Relaxed structures from a DFT study of Zr substituting for Al at the Σ3 (111)[1-10] symmetric tilt grain boundary in CsCl-type NiAl

They can include metastable forms and reference structures, such as a clean host or a free molecule. Learned potentials proposed many of the starting structures, and made any amorphous part.

A periodic cell (Al63Ni64Zr), relaxed in r2SCAN:
128
Lattice="11.455 0 0 0 11.455 0 0 0 11.455" pbc="T T T"
Ni 5.734 5.734 0.002
Ni 8.585 5.734 0.002
Ni 5.733 8.584 0.002
Ni 8.584 8.585 0.002
Zr 1.431 1.432 1.433
Al 4.353 1.433 1.432
Al 7.159 1.432 1.433
Al 9.964 1.431 1.433
Al 4.301 4.302 1.432
Al 7.159 4.297 1.433
Al 10.016 4.302 1.433
Al 1.431 4.354 1.433
Al 1.431 7.159 1.433
Al 4.296 7.159 1.432
Al 7.159 7.159 1.433
Al 10.021 7.16 1.433
Al 1.431 9.964 1.433
Al 4.301 10.016 1.432
Al 7.158 10.022 1.432
Al 10.016 10.017 1.433
Ni 2.911 2.909 2.912
Ni 5.742 2.878 2.879
Ni 8.575 2.878 2.879
Ni 11.408 2.912 2.914
Ni 2.877 5.743 2.88
Ni 5.733 5.734 2.863
Ni 8.584 5.734 2.863
Ni 11.44 5.743 2.879
Ni 2.877 8.576 2.879
Ni 5.732 8.585 2.863
Ni 8.583 8.585 2.863
Ni 11.44 8.576 2.88
Ni 2.91 11.406 2.91
Ni 5.742 11.441 2.879
Ni 8.574 11.44 2.879
Ni 11.406 11.408 2.913
Al 4.302 1.431 4.303
Al 7.158 1.432 4.298
Al 10.016 1.432 4.303
Al 1.432 4.302 4.303
Al 4.316 4.317 4.317
Al 7.159 4.306 4.306
Al 10.001 4.317 4.318
Al 1.431 7.159 4.298
Al 4.305 7.159 4.306
Al 7.158 7.159 4.3
Al 10.012 7.16 4.306
Al 1.43 10.017 4.303
Al 4.316 10.002 4.318
Al 7.158 10.013 4.306
Al 10.001 10.001 4.318
Al 1.43 1.432 4.354
Ni 5.733 0.001 5.735
Ni 8.585 0.002 5.735
Ni 2.877 2.878 5.743
Ni 5.733 2.863 5.735
Ni 8.584 2.862 5.734
Ni 11.44 2.878 5.744
Ni 0 5.733 5.736
Ni 2.861 5.734 5.735
Ni 5.733 5.733 5.734
Ni 8.584 5.734 5.735
Ni 0 8.585 5.735
Ni 2.862 8.585 5.734
Ni 5.733 8.585 5.734
Ni 8.584 8.585 5.735
Ni 2.877 11.441 5.744
Ni 11.44 11.441 5.744
Al 1.431 1.432 7.16
Al 4.296 1.431 7.16
Al 7.159 1.432 7.16
Al 10.021 1.432 7.16
Al 1.431 4.296 7.16
Al 4.305 4.306 7.16
Al 7.159 4.299 7.16
Al 10.012 4.305 7.16
Al 1.431 7.159 7.16
Al 4.298 7.159 7.16
Al 7.159 7.159 7.16
Al 10.019 7.159 7.16
Al 1.431 10.022 7.16
Al 4.305 10.014 7.16
Al 7.158 10.02 7.16
Al 10.012 10.013 7.16
Ni 5.733 0.001 8.586
Ni 8.584 0.001 8.585
Ni 2.877 2.877 8.576
Ni 5.732 2.862 8.585
Ni 8.584 2.862 8.586
Ni 11.44 2.878 8.576
Ni 0 5.734 8.586
Ni 2.862 5.734 8.585
Ni 5.733 5.734 8.586
Ni 8.584 5.734 8.586
Ni 0.001 8.585 8.585
Ni 2.862 8.585 8.584
Ni 5.733 8.585 8.585
Ni 8.584 8.585 8.586
Ni 2.877 11.441 8.576
Ni 11.44 11.441 8.577
Al 1.432 1.432 9.966
Al 4.301 1.432 10.018
Al 7.159 1.432 10.022
Al 10.015 1.433 10.017
Al 1.432 4.302 10.018
Al 4.316 4.317 10.002
Al 7.159 4.306 10.014
Al 10.001 4.316 10.002
Al 1.431 7.16 10.023
Al 4.305 7.159 10.014
Al 7.159 7.159 10.021
Al 10.012 7.159 10.014
Al 1.43 10.016 10.017
Al 4.316 10.001 10.002
Al 7.159 10.013 10.014
Al 10.001 10.002 10.003
Ni 2.912 2.911 11.408
Ni 5.743 2.878 11.441
Ni 8.575 2.878 11.441
Ni 11.407 2.912 11.41
Ni 2.877 5.743 11.441
Ni 11.44 5.743 11.441
Ni 2.877 8.576 11.441
Ni 11.439 8.575 11.441
Ni 2.909 11.407 11.406
Ni 5.742 11.441 11.441
Ni 8.575 11.44 11.441
Ni 11.406 11.41 11.407

A periodic cell (Al63Ni64Zr), relaxed in r2SCAN with the first 20 atoms held:
128
Lattice="8.0999 0 0 4.05 7.0148 0 0 0 27.1272" pbc="T T T"
Al 1.012 0.585 0
Al 5.062 0.585 0
Al 3.037 4.092 0
Al 7.087 4.092 0
Ni 5.062 2.923 1.181
Ni 9.112 2.923 1.181
Ni 7.087 6.43 1.181
Ni 11.137 6.43 1.181
Al 3.037 1.754 1.759
Al 7.087 1.754 1.759
Al 5.062 5.261 1.759
Al 9.112 5.261 1.759
Al 3.037 1.754 25.368
Al 7.087 1.754 25.368
Al 5.062 5.261 25.368
Al 9.112 5.261 25.368
Ni 5.062 2.923 25.946
Ni 9.112 2.923 25.946
Ni 7.087 6.43 25.946
Ni 11.137 6.43 25.946
Ni 1.012 0.585 2.579
Ni 5.063 0.585 2.571
Ni 3.037 4.093 2.571
Ni 7.088 4.093 2.57
Al 5.065 2.925 3.51
Al 9.115 2.927 3.514
Al 7.091 6.431 3.514
Al 11.139 6.432 3.514
Ni 3.042 1.757 4.271
Ni 7.091 1.757 4.271
Ni 5.066 5.264 4.271
Ni 9.116 5.264 4.278
Al 1.017 0.588 5.096
Al 5.067 0.586 5.091
Al 3.04 4.096 5.091
Al 7.093 4.096 5.091
Ni 5.068 2.927 5.938
Ni 9.117 2.93 5.957
Ni 7.096 6.432 5.957
Ni 11.14 6.433 5.957
Al 3.043 1.758 6.744
Al 7.092 1.757 6.744
Al 5.067 5.265 6.744
Al 9.118 5.265 6.763
Ni 1.018 0.589 7.559
Ni 5.067 0.586 7.555
Ni 3.04 4.096 7.555
Ni 7.094 4.097 7.554
Al 5.069 2.927 8.394
Al 9.119 2.929 8.419
Al 7.095 6.434 8.419
Al 11.142 6.434 8.419
Ni 3.041 1.757 9.207
Ni 7.098 1.757 9.207
Ni 5.069 5.27 9.207
Ni 9.119 5.266 9.273
Al 1.02 0.59 10.012
Al 5.07 0.6 10.001
Al 3.054 4.092 10.001
Al 7.086 4.092 9.999
Ni 5.073 2.93 10.893
Ni 9.123 2.948 10.939
Ni 7.113 6.428 10.939
Ni 11.133 6.428 10.937
Al 7.117 1.749 11.714
Al 3.029 1.75 11.715
Al 5.072 5.291 11.713
Al 9.124 5.269 11.781
Ni 1.024 0.592 12.365
Ni 5.074 0.573 12.354
Ni 3.032 4.109 12.354
Ni 7.115 4.109 12.353
Zr 5.076 2.932 13.563
Al 9.122 2.906 13.563
Al 7.077 6.448 13.563
Al 11.169 6.45 13.563
Ni 1.024 0.592 14.761
Ni 5.074 0.573 14.772
Ni 3.032 4.109 14.772
Ni 7.116 4.109 14.774
Al 9.124 5.269 15.346
Al 7.117 1.749 15.413
Al 3.03 1.75 15.412
Al 5.072 5.291 15.413
Ni 5.073 2.93 16.234
Ni 9.123 2.948 16.188
Ni 7.114 6.428 16.188
Ni 11.133 6.428 16.189
Al 1.021 0.59 17.114
Al 5.071 0.601 17.126
Al 3.054 4.093 17.126
Al 7.087 4.093 17.127
Ni 3.041 1.757 17.92
Ni 7.098 1.757 17.92
Ni 5.07 5.27 17.92
Ni 9.12 5.266 17.853
Al 5.069 2.927 18.733
Al 9.119 2.929 18.707
Al 7.095 6.434 18.707
Al 11.143 6.434 18.707
Ni 1.018 0.589 19.567
Ni 5.067 0.586 19.572
Ni 3.041 4.097 19.572
Ni 7.095 4.097 19.572
Al 3.043 1.758 20.383
Al 7.093 1.758 20.383
Al 5.068 5.265 20.383
Al 9.118 5.265 20.363
Ni 5.068 2.927 21.189
Ni 9.118 2.93 21.17
Ni 7.096 6.432 21.17
Ni 11.14 6.433 21.169
Al 1.017 0.588 22.031
Al 5.067 0.586 22.036
Al 3.041 4.096 22.035
Al 7.093 4.096 22.036
Ni 9.117 5.264 22.849
Ni 3.042 1.757 22.856
Ni 7.091 1.757 22.856
Ni 5.067 5.264 22.856
Al 5.065 2.925 23.617
Al 9.115 2.927 23.613
Al 7.091 6.432 23.613
Al 11.139 6.432 23.613
Ni 1.012 0.585 24.548
Ni 5.063 0.585 24.556
Ni 3.037 4.093 24.556
Ni 7.088 4.093 24.557

A periodic cell (Al63Ni64Zr), relaxed in r2SCAN with the first 20 atoms held:
128
Lattice="8.0999 0 0 4.05 7.0148 0 0 0 27.1272" pbc="T T T"
Al 1.012 0.585 0
Al 5.062 0.585 0
Al 3.037 4.092 0
Al 7.087 4.092 0
Ni 5.062 2.923 1.181
Ni 9.112 2.923 1.181
Ni 7.087 6.43 1.181
Ni 11.137 6.43 1.181
Al 3.037 1.754 1.759
Al 7.087 1.754 1.759
Al 5.062 5.261 1.759
Al 9.112 5.261 1.759
Al 3.037 1.754 25.368
Al 7.087 1.754 25.368
Al 5.062 5.261 25.368
Al 9.112 5.261 25.368
Ni 5.062 2.923 25.946
Ni 9.112 2.923 25.946
Ni 7.087 6.43 25.946
Ni 11.137 6.43 25.946
Ni 1.014 0.586 2.578
Ni 5.062 0.586 2.578
Ni 3.038 4.091 2.578
Ni 7.088 4.093 2.58
Al 5.065 2.925 3.52
Al 9.116 2.925 3.52
Al 7.091 6.433 3.52
Al 11.14 6.432 3.517
Ni 3.042 1.757 4.287
Ni 7.092 1.756 4.276
Ni 5.066 5.264 4.276
Ni 9.117 5.264 4.277
Al 1.018 0.588 5.104
Al 5.067 0.588 5.104
Al 3.042 4.095 5.104
Al 7.093 4.095 5.102
Ni 5.064 2.924 5.97
Ni 9.124 2.924 5.97
Ni 7.094 6.441 5.97
Ni 11.144 6.434 5.956
Al 3.043 1.757 6.784
Al 7.094 1.757 6.755
Al 5.068 5.265 6.755
Al 9.119 5.265 6.755
Ni 1.019 0.589 7.574
Ni 5.069 0.589 7.574
Ni 3.044 4.096 7.574
Ni 7.093 4.096 7.569
Al 5.062 2.923 8.443
Al 9.127 2.923 8.443
Al 7.095 6.444 8.443
Al 11.144 6.434 8.42
Ni 7.095 1.75 9.215
Ni 5.062 5.271 9.215
Ni 9.128 5.27 9.216
Ni 3.046 1.759 9.309
Al 1.028 0.594 10.032
Al 5.064 0.593 10.032
Al 3.045 4.09 10.032
Al 7.096 4.097 9.999
Ni 11.148 6.437 10.917
Ni 5.101 2.945 10.979
Ni 9.094 2.946 10.981
Ni 7.098 6.403 10.981
Al 7.098 1.77 11.729
Al 5.081 5.263 11.729
Al 9.114 5.263 11.73
Zr 3.049 1.761 12.097
Ni 0.899 0.519 12.394
Ni 5.2 0.518 12.393
Ni 7.098 4.098 12.355
Ni 3.048 4.245 12.393
Al 5.203 3.004 13.625
Al 8.993 3.004 13.624
Al 7.098 6.287 13.624
Al 11.149 6.437 13.613
Ni 1.066 0.616 14.731
Ni 5.031 0.616 14.73
Ni 3.048 4.049 14.73
Ni 7.099 4.099 14.793
Al 7.098 1.746 15.376
Al 3.048 1.76 15.351
Al 5.06 5.274 15.376
Al 9.135 5.275 15.375
Ni 11.148 6.436 16.124
Ni 5.08 2.933 16.188
Ni 9.116 2.933 16.187
Ni 7.098 6.429 16.187
Al 1.013 0.585 17.093
Al 5.078 0.586 17.093
Al 3.046 4.106 17.093
Al 7.095 4.097 17.129
Ni 3.045 1.758 17.856
Ni 7.095 1.762 17.895
Ni 5.073 5.264 17.895
Ni 9.117 5.264 17.893
Al 5.064 2.924 18.699
Al 9.124 2.924 18.699
Al 7.094 6.44 18.699
Al 11.144 6.435 18.683
Ni 1.013 0.585 19.549
Ni 5.072 0.586 19.549
Ni 3.043 4.1 19.549
Ni 7.093 4.096 19.567
Al 3.043 1.757 20.355
Al 7.093 1.756 20.366
Al 5.067 5.266 20.366
Al 9.119 5.265 20.365
Ni 5.069 2.927 21.162
Ni 9.118 2.927 21.161
Ni 7.094 6.433 21.161
Ni 11.143 6.434 21.163
Al 1.018 0.589 22.022
Al 5.065 0.589 22.022
Al 3.042 4.093 22.022
Al 7.092 4.095 22.029
Ni 3.041 1.756 22.848
Ni 7.091 1.755 22.846
Ni 5.065 5.264 22.846
Ni 9.118 5.265 22.845
Al 5.065 2.925 23.608
Al 9.115 2.925 23.608
Al 7.09 6.432 23.608
Al 11.14 6.432 23.608
Ni 1.012 0.585 24.548
Ni 5.063 0.585 24.549
Ni 3.038 4.093 24.549
Ni 7.088 4.092 24.552

A periodic cell (Al63Ni64Zr), relaxed in r2SCAN with the first 20 atoms held:
128
Lattice="8.0999 0 0 4.05 7.0148 0 0 0 27.1272" pbc="T T T"
Al 1.012 0.585 0
Al 5.062 0.585 0
Al 3.037 4.092 0
Al 7.087 4.092 0
Ni 5.062 2.923 1.181
Ni 9.112 2.923 1.181
Ni 7.087 6.43 1.181
Ni 11.137 6.43 1.181
Al 3.037 1.754 1.759
Al 7.087 1.754 1.759
Al 5.062 5.261 1.759
Al 9.112 5.261 1.759
Al 3.037 1.754 25.368
Al 7.087 1.754 25.368
Al 5.062 5.261 25.368
Al 9.112 5.261 25.368
Ni 5.062 2.923 25.946
Ni 9.112 2.923 25.946
Ni 7.087 6.43 25.946
Ni 11.137 6.43 25.946
Ni 1.013 0.585 2.569
Ni 5.062 0.586 2.58
Ni 3.038 4.092 2.581
Ni 7.087 4.092 2.58
Al 5.066 2.925 3.514
Al 9.115 2.923 3.516
Al 7.089 6.433 3.515
Al 11.142 6.433 3.516
Ni 3.046 1.759 4.282
Ni 7.087 1.759 4.282
Ni 5.066 5.259 4.282
Ni 9.117 5.264 4.276
Al 1.017 0.588 5.081
Al 5.067 0.581 5.107
Al 3.036 4.098 5.107
Al 7.097 4.098 5.106
Ni 5.068 2.927 5.952
Ni 9.118 2.928 5.957
Ni 7.095 6.433 5.956
Ni 11.141 6.433 5.955
Al 3.039 1.755 6.76
Al 7.097 1.754 6.761
Al 5.067 5.27 6.76
Al 9.117 5.264 6.785
Ni 1.018 0.588 7.536
Ni 5.067 0.602 7.576
Ni 3.055 4.088 7.576
Ni 7.079 4.088 7.575
Al 5.067 2.926 8.414
Al 9.117 2.981 8.423
Al 7.14 6.406 8.422
Al 11.097 6.407 8.422
Ni 3.093 1.786 9.227
Ni 7.043 1.788 9.229
Ni 5.069 5.207 9.228
Ni 9.119 5.266 9.344
Zr 1.019 0.589 10.093
Al 5.069 0.593 10.059
Al 3.048 4.095 10.059
Al 7.091 4.095 10.059
Ni 5.072 2.929 10.982
Ni 9.121 2.991 11.043
Ni 7.15 6.405 11.043
Ni 11.093 6.405 11.042
Al 3.079 1.779 11.853
Al 7.064 1.779 11.855
Al 5.072 5.229 11.855
Al 9.123 5.268 11.915
Ni 5.071 0.592 12.418
Ni 3.048 4.097 12.418
Ni 7.096 4.098 12.419
Ni 1.022 0.591 12.503
Al 5.071 2.929 13.592
Al 9.122 2.925 13.617
Al 7.093 6.439 13.617
Al 11.15 6.438 13.616
Ni 1.024 0.592 14.841
Ni 5.074 0.592 14.774
Ni 3.048 4.099 14.774
Ni 7.099 4.099 14.774
Al 3.051 1.762 15.351
Al 7.095 1.762 15.35
Al 5.073 5.265 15.35
Al 9.123 5.268 15.359
Ni 5.073 2.93 16.181
Ni 9.123 2.931 16.183
Ni 7.099 6.436 16.183
Ni 11.147 6.436 16.182
Al 1.021 0.59 17.148
Al 5.071 0.59 17.115
Al 3.045 4.098 17.115
Al 7.096 4.098 17.115
Ni 3.047 1.76 17.88
Ni 7.092 1.76 17.879
Ni 5.069 5.263 17.879
Ni 9.119 5.266 17.878
Al 5.069 2.927 18.701
Al 9.119 2.929 18.705
Al 7.095 6.434 18.705
Al 11.143 6.434 18.705
Ni 1.018 0.588 19.569
Ni 5.068 0.588 19.56
Ni 3.043 4.096 19.56
Ni 7.093 4.096 19.561
Al 3.043 1.758 20.365
Al 7.093 1.758 20.365
Al 5.068 5.265 20.365
Al 9.118 5.265 20.365
Ni 5.069 2.927 21.166
Ni 9.118 2.927 21.169
Ni 7.093 6.434 21.169
Ni 11.143 6.434 21.169
Al 1.017 0.588 22.029
Al 5.067 0.588 22.027
Al 3.042 4.095 22.027
Al 7.092 4.095 22.027
Ni 3.042 1.757 22.849
Ni 7.091 1.757 22.849
Ni 5.066 5.263 22.849
Ni 9.117 5.264 22.847
Al 5.065 2.925 23.61
Al 9.115 2.926 23.611
Al 7.091 6.432 23.611
Al 11.14 6.432 23.611
Ni 1.013 0.585 24.552
Ni 5.063 0.585 24.551
Ni 3.037 4.093 24.551
Ni 7.088 4.093 24.551

A slab (Al63Ni64Zr), relaxed in r2SCAN with the first 20 atoms held:
128
Lattice="8.0999 0 0 4.05 7.0148 0 0 0 38.69" pbc="T T F"
Al 3.035 1.76 18.097
Al 7.085 1.76 18.097
Al 5.06 5.267 18.097
Al 9.11 5.267 18.097
Ni 5.06 2.929 18.69
Ni 9.11 2.929 18.69
Ni 7.085 6.436 18.69
Ni 11.135 6.436 18.69
Al 1.01 0.59 19.867
Al 5.06 0.59 19.867
Al 3.035 4.098 19.867
Al 7.085 4.098 19.867
Ni 5.06 2.929 21.057
Ni 9.11 2.929 21.057
Ni 7.085 6.436 21.057
Ni 11.135 6.436 21.057
Al 3.035 1.76 21.625
Al 7.085 1.76 21.625
Al 5.06 5.267 21.625
Al 9.11 5.267 21.625
Zr 5.062 2.925 6.208
Al 9.111 2.948 6.527
Al 7.104 6.423 6.527
Al 11.118 6.423 6.527
Ni 5.061 0.605 7.334
Ni 3.052 4.084 7.334
Ni 7.07 4.084 7.334
Ni 1.011 0.586 7.353
Al 3.014 1.743 8.067
Al 7.107 1.743 8.068
Al 5.061 5.286 8.068
Al 9.111 5.263 8.063
Ni 5.061 2.923 8.775
Ni 9.111 2.94 8.977
Ni 7.1 6.423 8.977
Ni 11.121 6.423 8.977
Al 1.01 0.587 9.78
Al 5.061 0.609 9.773
Al 3.055 4.083 9.773
Al 7.067 4.083 9.773
Ni 3.027 1.751 10.61
Ni 7.094 1.751 10.61
Ni 5.061 5.274 10.611
Ni 9.111 5.264 10.588
Al 5.06 2.926 11.388
Al 9.11 2.925 11.428
Al 7.084 6.434 11.428
Al 11.136 6.434 11.428
Ni 1.01 0.589 12.285
Ni 5.06 0.596 12.258
Ni 3.042 4.092 12.259
Ni 7.079 4.093 12.259
Al 3.038 1.76 13.088
Al 7.082 1.76 13.088
Al 5.06 5.262 13.088
Al 9.11 5.265 13.082
Ni 5.06 2.926 13.887
Ni 9.11 2.925 13.883
Ni 7.084 6.434 13.884
Ni 11.136 6.434 13.884
Al 5.06 0.588 14.746
Al 3.034 4.097 14.746
Al 7.087 4.097 14.746
Al 1.01 0.589 14.754
Ni 3.037 1.759 15.572
Ni 7.083 1.759 15.572
Ni 5.06 5.263 15.571
Ni 9.11 5.266 15.568
Al 5.06 2.927 16.341
Al 9.11 2.929 16.341
Al 7.087 6.434 16.341
Al 11.133 6.434 16.341
Ni 1.01 0.59 17.278
Ni 5.06 0.591 17.281
Ni 3.036 4.097 17.28
Ni 7.085 4.097 17.28
Ni 1.01 0.59 22.462
Ni 5.06 0.59 22.461
Ni 3.035 4.097 22.461
Ni 7.085 4.097 22.461
Al 5.06 2.926 23.397
Al 9.11 2.926 23.397
Al 7.085 6.434 23.397
Al 11.135 6.434 23.397
Ni 3.035 1.756 24.157
Ni 7.085 1.756 24.157
Ni 5.06 5.264 24.157
Ni 9.11 5.264 24.157
Al 1.01 0.587 24.991
Al 5.06 0.587 24.991
Al 3.035 4.094 24.991
Al 7.085 4.094 24.991
Ni 5.06 2.926 25.845
Ni 9.11 2.926 25.845
Ni 7.085 6.433 25.845
Ni 11.135 6.433 25.845
Al 3.035 1.755 26.654
Al 7.085 1.755 26.654
Al 5.06 5.263 26.654
Al 9.11 5.263 26.654
Ni 1.01 0.586 27.467
Ni 5.06 0.586 27.467
Ni 3.035 4.093 27.467
Ni 7.085 4.093 27.467
Al 5.06 2.925 28.331
Al 9.11 2.925 28.331
Al 7.085 6.432 28.331
Al 11.135 6.432 28.331
Ni 3.035 1.755 29.136
Ni 7.085 1.755 29.136
Ni 5.06 5.262 29.136
Ni 9.11 5.262 29.136
Al 1.01 0.586 29.916
Al 5.06 0.586 29.916
Al 3.035 4.093 29.916
Al 7.085 4.093 29.916
Ni 5.06 2.923 30.858
Ni 9.11 2.923 30.858
Ni 7.085 6.431 30.858
Ni 11.135 6.431 30.858
Al 3.035 1.754 31.673
Al 7.085 1.754 31.673
Al 5.06 5.262 31.673
Al 9.11 5.262 31.673
Ni 1.01 0.585 32.183
Ni 5.06 0.585 32.183
Ni 3.035 4.093 32.183
Ni 7.085 4.093 32.183

A slab (Al63Ni64Zr), relaxed in r2SCAN with the first 20 atoms held:
128
Lattice="8.0999 0 0 4.05 7.0148 0 0 0 38.69" pbc="T T F"
Al 3.035 1.76 18.097
Al 7.085 1.76 18.097
Al 5.06 5.267 18.097
Al 9.11 5.267 18.097
Ni 5.06 2.929 18.69
Ni 9.11 2.929 18.69
Ni 7.085 6.436 18.69
Ni 11.135 6.436 18.69
Al 1.01 0.59 19.867
Al 5.06 0.59 19.867
Al 3.035 4.098 19.867
Al 7.085 4.098 19.867
Ni 5.06 2.929 21.057
Ni 9.11 2.929 21.057
Ni 7.085 6.436 21.057
Ni 11.135 6.436 21.057
Al 3.035 1.76 21.625
Al 7.085 1.76 21.625
Al 5.06 5.267 21.625
Al 9.11 5.267 21.625
Al 11.126 6.43 6.403
Al 5.222 3.022 6.457
Al 8.929 3.023 6.457
Al 7.076 6.232 6.456
Ni 0.91 0.533 7.263
Ni 5.14 0.534 7.264
Ni 3.027 4.194 7.263
Ni 7.075 4.092 7.458
Zr 3.025 1.753 7.747
Al 7.076 1.746 8.109
Al 5.043 5.265 8.109
Al 9.109 5.265 8.107
Ni 11.126 6.43 8.884
Ni 5.086 2.943 8.95
Ni 9.065 2.943 8.951
Ni 7.076 6.389 8.95
Al 0.993 0.581 9.751
Al 5.06 0.581 9.751
Al 3.027 4.102 9.751
Al 7.077 4.093 9.848
Ni 3.027 1.754 10.519
Ni 7.078 1.744 10.641
Ni 5.043 5.268 10.64
Ni 9.113 5.268 10.639
Al 5.041 2.918 11.415
Al 9.114 2.918 11.416
Al 7.078 6.444 11.416
Al 11.128 6.432 11.402
Ni 0.999 0.585 12.257
Ni 5.058 0.585 12.258
Ni 3.029 4.101 12.259
Ni 7.079 4.095 12.298
Al 3.029 1.757 13.063
Al 7.079 1.752 13.098
Al 5.051 5.266 13.098
Al 9.108 5.266 13.098
Ni 5.05 2.923 13.879
Ni 9.108 2.923 13.879
Ni 7.08 6.437 13.88
Ni 11.13 6.432 13.894
Al 1.008 0.589 14.746
Al 5.054 0.589 14.746
Al 3.031 4.093 14.746
Al 7.081 4.095 14.759
Ni 3.032 1.756 15.562
Ni 7.082 1.754 15.577
Ni 5.054 5.266 15.578
Ni 9.109 5.266 15.578
Al 5.056 2.925 16.34
Al 9.11 2.925 16.34
Al 7.083 6.437 16.34
Al 11.133 6.434 16.342
Ni 1.009 0.59 17.28
Ni 5.059 0.59 17.28
Ni 3.034 4.097 17.28
Ni 7.084 4.098 17.279
Ni 1.01 0.589 22.461
Ni 5.06 0.589 22.461
Ni 3.035 4.097 22.462
Ni 7.085 4.097 22.462
Al 5.06 2.926 23.397
Al 9.11 2.926 23.397
Al 7.085 6.433 23.397
Al 11.135 6.433 23.397
Ni 3.035 1.756 24.157
Ni 7.085 1.756 24.157
Ni 5.06 5.263 24.157
Ni 9.11 5.263 24.156
Al 1.01 0.586 24.991
Al 5.06 0.586 24.991
Al 3.035 4.093 24.991
Al 7.085 4.093 24.991
Ni 5.061 2.924 25.845
Ni 9.11 2.924 25.845
Ni 7.085 6.432 25.845
Ni 11.135 6.432 25.845
Al 3.036 1.754 26.653
Al 7.085 1.754 26.653
Al 5.06 5.261 26.653
Al 9.11 5.261 26.653
Ni 1.011 0.585 27.467
Ni 5.061 0.585 27.466
Ni 3.035 4.092 27.466
Ni 7.085 4.092 27.466
Al 5.06 2.924 28.33
Al 9.111 2.924 28.33
Al 7.086 6.431 28.33
Al 11.136 6.431 28.33
Ni 3.036 1.754 29.136
Ni 7.086 1.754 29.135
Ni 5.061 5.261 29.135
Ni 9.111 5.261 29.135
Al 1.011 0.585 29.915
Al 5.061 0.585 29.915
Al 3.036 4.092 29.915
Al 7.086 4.092 29.915
Ni 5.061 2.922 30.857
Ni 9.111 2.922 30.857
Ni 7.086 6.429 30.857
Ni 11.136 6.429 30.857
Al 3.036 1.753 31.672
Al 7.085 1.753 31.672
Al 5.061 5.26 31.672
Al 9.111 5.26 31.672
Ni 1.01 0.584 32.182
Ni 5.06 0.584 32.182
Ni 3.036 4.091 32.182
Ni 7.086 4.091 32.182

A slab (Al63Ni64Zr), relaxed in r2SCAN with the first 20 atoms held:
128
Lattice="8.0999 0 0 4.05 7.0148 0 0 0 38.69" pbc="T T F"
Al 3.035 1.76 18.097
Al 7.085 1.76 18.097
Al 5.06 5.267 18.097
Al 9.11 5.267 18.097
Ni 5.06 2.929 18.69
Ni 9.11 2.929 18.69
Ni 7.085 6.436 18.69
Ni 11.135 6.436 18.69
Al 1.01 0.59 19.867
Al 5.06 0.59 19.867
Al 3.035 4.098 19.867
Al 7.085 4.098 19.867
Ni 5.06 2.929 21.057
Ni 9.11 2.929 21.057
Ni 7.085 6.436 21.057
Ni 11.135 6.436 21.057
Al 3.035 1.76 21.625
Al 7.085 1.76 21.625
Al 5.06 5.267 21.625
Al 9.11 5.267 21.625
Al 9.11 2.949 6.56
Al 7.106 6.421 6.56
Al 11.114 6.421 6.56
Ni 1.01 0.586 7.337
Ni 5.06 0.524 7.445
Ni 2.986 4.122 7.443
Ni 7.134 4.122 7.443
Al 3.062 1.77 8.005
Al 7.058 1.77 8.005
Al 5.06 5.234 8.008
Al 9.11 5.261 8.063
Ni 5.06 2.925 8.881
Ni 9.11 2.913 9.004
Ni 7.076 6.437 9.005
Ni 11.143 6.437 9.004
Al 1.01 0.588 9.757
Al 5.06 0.598 9.799
Al 3.043 4.09 9.799
Al 7.077 4.09 9.799
Ni 3.031 1.754 10.582
Ni 7.089 1.754 10.582
Ni 5.06 5.27 10.582
Ni 9.11 5.264 10.588
Al 5.06 2.926 11.401
Al 9.11 2.928 11.439
Al 7.086 6.433 11.44
Al 11.133 6.433 11.44
Ni 1.01 0.59 12.255
Ni 5.06 0.593 12.266
Ni 3.038 4.095 12.266
Ni 7.082 4.095 12.266
Al 3.036 1.758 13.083
Al 7.084 1.758 13.083
Al 5.06 5.264 13.082
Al 9.11 5.265 13.089
Ni 5.06 2.927 13.88
Ni 9.11 2.925 13.893
Ni 7.083 6.435 13.894
Ni 11.137 6.435 13.894
Al 1.01 0.589 14.747
Al 5.06 0.59 14.748
Al 3.036 4.096 14.748
Al 7.084 4.096 14.748
Ni 3.033 1.756 15.571
Ni 7.087 1.756 15.571
Ni 5.06 5.268 15.572
Ni 9.11 5.264 15.575
Al 5.06 2.927 16.34
Al 9.11 2.926 16.344
Al 7.085 6.435 16.344
Al 11.135 6.435 16.344
Ni 1.01 0.59 17.285
Ni 5.06 0.591 17.281
Ni 3.035 4.097 17.28
Ni 7.085 4.097 17.28
Ni 1.01 0.59 22.463
Ni 5.06 0.588 22.453
Ni 3.034 4.098 22.453
Ni 7.086 4.098 22.453
Al 5.06 2.927 23.393
Al 9.11 2.928 23.4
Al 7.086 6.434 23.4
Al 11.134 6.434 23.4
Ni 3.035 1.758 24.154
Ni 7.085 1.758 24.154
Ni 5.06 5.264 24.154
Ni 9.11 5.264 24.158
Al 1.01 0.589 24.992
Al 5.06 0.586 24.987
Al 3.033 4.097 24.986
Al 7.087 4.097 24.986
Ni 5.06 2.928 25.825
Ni 9.11 2.931 25.856
Ni 7.088 6.432 25.856
Ni 11.131 6.432 25.856
Al 3.035 1.756 26.648
Al 7.085 1.756 26.648
Al 5.06 5.265 26.648
Al 9.11 5.264 26.666
Ni 1.01 0.588 27.468
Ni 5.06 0.585 27.463
Ni 3.032 4.097 27.463
Ni 7.088 4.097 27.463
Al 5.06 2.926 28.286
Al 9.11 2.925 28.337
Al 7.085 6.433 28.337
Al 11.135 6.433 28.337
Ni 3.031 1.754 29.135
Ni 7.088 1.754 29.135
Ni 5.06 5.267 29.137
Ni 9.11 5.263 29.201
Al 1.01 0.587 29.923
Al 5.06 0.599 29.904
Al 3.045 4.089 29.904
Al 7.075 4.089 29.904
Ni 5.06 2.924 30.797
Ni 9.11 2.961 30.867
Ni 7.117 6.412 30.867
Ni 11.103 6.412 30.867
Al 3.003 1.736 31.663
Al 7.116 1.736 31.663
Al 5.06 5.298 31.665
Al 9.11 5.262 31.748
Ni 1.01 0.585 32.205
Ni 5.06 0.643 32.226
Ni 3.085 4.063 32.226
Ni 7.035 4.063 32.226
Zr 5.06 2.923 33.361
